Relaxed crystal structures

Fe5B (P-6m2), relaxed in r2SCAN:
{"group": "P-6m2", "cell": {"a": 2.625, "c": 11.153}, "sites": [["Fe", "1a", 0, 0, 0], ["Fe", "2h", "1/3", "2/3", 0.1895], ["Fe", "2g", 0, 0, 0.3766], ["B", "1f", "2/3", "1/3", 0.5]]}
